Relaxed structures from a DFT study of the gas-phase oxidative addition RuCl2(CO)2 + H2 → RuH2Cl2(CO)2

They can include metastable forms and fragments. Learned potentials proposed many of the starting structures.

A free molecule (2 C, 2 Cl, 2 O and 1 Ru atoms, singlet), relaxed in ωB97X-D3(BJ):
7
pbc="F F F"
Ru -0.019 0.634 0.523
C -1.255 -0.32 -0.408
O -2.029 -0.918 -0.99
C 1.276 -0.416 -0.2
O 2.088 -1.074 -0.653
Cl 0.163 2.451 -0.832
Cl -0.224 -0.357 2.559

A free molecule (2 C, 2 Cl, 2 H, 2 O and 1 Ru atoms, singlet), relaxed in ωB97X-D3(BJ):
9
pbc="F F F"
Ru -0.074 0.212 0.004
C -1.877 -0.49 0.388
O -2.894 -0.928 0.608
C 1.773 0.791 -0.383
O 2.839 1.085 -0.605
Cl -0.688 0.653 -2.176
Cl 0.158 0.871 2.203
H 0.51 -1.064 0.646
H 0.252 -1.131 -0.685

An intermediate (2 C, 2 Cl, 2 H, 2 O and 1 Ru atoms, singlet), relaxed in ωB97X-D3(BJ):
9
pbc="F F F"
Ru -0.218 0.295 0.263
C -1.489 -0.303 -1.007
O -2.242 -0.665 -1.769
C 1.027 -0.781 -0.5
O 1.811 -1.456 -0.978
Cl 0.182 2.242 -0.935
Cl -1.035 -1.153 1.881
H 1.089 1.206 1.277
H 0.876 0.614 1.768
